Relaxed structures from a DFT study of the aqueous cleavage of the Si-N bond of Si(NH2)3-NHSi(NH2)3 (a cluster model of silicon nitride) by HF; 3 further explicit waters

They can include metastable forms and fragments. Learned potentials proposed many of the starting structures.

The reactants' complex (1 F, 20 H, 7 N, 3 O and 2 Si atoms, singlet), relaxed in B3LYP-D4 in a continuum of water:
33
pbc="F F F"
N -2.019 -1.955 0.161
Si -0.306 -1.834 -0.111
N -0.161 -1.738 -1.818
N 0.766 -3.104 0.331
N 0.158 -0.475 0.863
Si 1.67 0.277 1.095
N 1.883 1.367 -0.383
N 2.885 -0.893 1.162
N 1.831 1.428 2.331
F -0.166 2.971 -0.483
O -1.876 1.944 1.269
O -3.256 0.451 -0.714
O -1.38 1.678 -2.382
H -2.498 -2.705 -0.339
H -2.327 -1.968 1.134
H 0.759 -1.801 -2.246
H -0.747 -1.084 -2.333
H 0.9 -3.318 1.318
H 0.765 -3.962 -0.216
H -0.618 0.162 1.08
H 2.766 1.891 -0.379
H 1.863 0.826 -1.255
H 3.872 -0.66 1.223
H 2.712 -1.828 0.794
H 1.881 1.125 3.302
H 1.387 2.342 2.259
H 1.08 2.075 -0.447
H -1.227 2.373 0.656
H -2.464 1.443 0.662
H -2.837 -0.411 -0.456
H -2.643 0.841 -1.379
H -1.743 2.316 -3.013
H -0.911 2.226 -1.69

The products' complex (1 F, 20 H, 7 N, 3 O and 2 Si atoms, singlet), relaxed in B3LYP-D4 in a continuum of water:
33
pbc="F F F"
N -0.972 2.137 2.248
Si -1.572 1.859 0.664
N -1.878 0.237 0.11
N -3.106 2.631 0.589
N -0.264 2.386 -0.358
Si 1.867 -0.727 0.663
N 2.251 -2.105 -0.737
N 3.469 -0.96 1.271
N 0.454 -1.637 1.129
F 1.538 0.465 1.872
O 1.654 0.34 -0.61
O -0.018 -2.34 -2.627
O -1.558 -0.068 -2.609
H -0.057 1.739 2.457
H -1.603 2.015 3.037
H -1.134 -0.438 0.343
H -2.766 -0.16 0.419
H -3.718 2.455 -0.205
H -3.194 3.598 0.894
H 2.466 -3.032 -0.36
H 1.448 -2.21 -1.381
H 3.05 -1.829 -1.314
H 4.072 -1.732 1.007
H 3.748 -0.55 2.158
H -0.608 -3.074 -2.403
H 0.34 -2.609 0.852
H -0.447 2.378 -1.362
H -1.752 0.076 -1.632
H 1.053 1.106 -0.42
H -0.599 -1.539 -2.629
H 0.161 3.281 -0.115
H -2.424 -0.191 -3.026
H 0.1 -1.502 2.073

An intermediate (1 F, 20 H, 7 N, 3 O and 2 Si atoms, singlet), relaxed in B3LYP-D4 in a continuum of water:
33
pbc="F F F"
N -0.939 -2.438 -0.949
Si -0.083 -0.971 -1.272
N 1.161 -0.93 -2.485
N -1.301 0.132 -1.837
N 0.704 -0.527 0.183
Si 0.304 -0.394 1.882
N 0.39 -1.753 2.949
N -1.617 -0.913 1.498
N -0.344 1.162 2.407
F 1.911 0.095 2.275
O 2.021 1.761 -2.978
O 1.482 3.136 -0.588
O -1.072 2.374 -0.021
H -0.421 -3.216 -0.544
H -1.593 -2.789 -1.648
H 2.03 -1.418 -2.261
H 0.876 -1.201 -3.427
H -1.12 0.645 -2.699
H -2.275 -0.168 -1.819
H 1.629 -0.135 0.012
H 1.297 -2.056 3.294
H -0.267 -2.527 2.919
H -1.672 -1.705 0.837
H -2.123 -1.172 2.35
H 2.001 2.715 0.114
H 0.311 1.749 2.922
H -2.147 -0.149 1.069
H 1.843 2.243 -2.14
H 1.728 0.834 -2.796
H 0.542 2.882 -0.388
H -0.828 1.969 0.86
H -1.197 1.6 -0.626
H -1.233 1.163 2.906

An intermediate (1 F, 20 H, 7 N, 3 O and 2 Si atoms, singlet), relaxed in B3LYP-D4 in a continuum of water:
33
pbc="F F F"
N -2.983 -1.065 0.731
Si -1.645 -0.136 1.226
N -0.407 -0.734 2.261
N -2.236 1.266 1.974
N -0.762 0.166 -0.338
Si 0.164 -1.209 -1.2
N 0.513 -0.895 -2.845
N 1.871 -0.353 -0.704
N 0.568 -2.533 -0.181
F -1.345 -1.92 -1.6
O 1.771 1.161 2.07
O 0.659 2.428 0.035
O 2.193 2.323 -2.015
H -3.69 -1.348 1.406
H -2.869 -1.755 -0.009
H 0.082 -1.564 1.919
H -0.654 -0.857 3.243
H -1.622 1.904 2.475
H -3.074 1.733 1.637
H -1.479 0.459 -1.013
H -0.091 -1.232 -3.588
H 1.374 -0.49 -3.197
H 2.658 -0.977 -0.906
H 1.945 -0.103 0.291
H 0.003 -3.378 -0.19
H 1.5 -2.706 0.181
H 1.641 2.333 -2.81
H 1.055 0.509 2.257
H 1.366 1.734 1.349
H 0.076 3.182 0.199
H -0.174 1.065 -0.195
H 1.545 2.47 -1.234
H 2.049 0.52 -1.229

An intermediate (1 F, 20 H, 7 N, 3 O and 2 Si atoms, singlet), relaxed in B3LYP-D4 in a continuum of water:
33
pbc="F F F"
N 2.4 0.227 0.841
Si 1.252 -1.008 0.684
N 0.959 -1.576 2.288
N 1.758 -2.014 -0.6
N -0.381 -0.489 0.139
Si -0.76 1.01 -1.29
N -2.435 0.677 -1.026
N 0.02 2.136 -0.19
N 0.169 0.065 -2.432
F -1.125 2.22 -2.444
O -1.457 2.297 2.13
O 0.097 0.727 3.853
O -1.489 -2.045 -3.254
H 2.998 0.537 0.081
H 2.584 0.711 1.715
H 0.174 -2.212 2.43
H 1.764 -1.922 2.812
H 2.72 -2.347 -0.623
H 1.13 -2.716 -0.99
H -0.879 -1.309 -0.227
H -3.117 1.056 -1.677
H -2.79 -0.15 -0.559
H 0.889 1.809 0.237
H -0.932 -0.192 0.951
H 0.937 -0.513 -2.086
H 0.471 0.568 -3.265
H -0.9 -1.283 -2.988
H -0.961 2.271 1.255
H -2.314 1.886 1.938
H 0.385 -0.055 3.326
H -0.462 1.254 3.237
H -0.891 -2.679 -3.676
H 0.187 3.059 -0.59
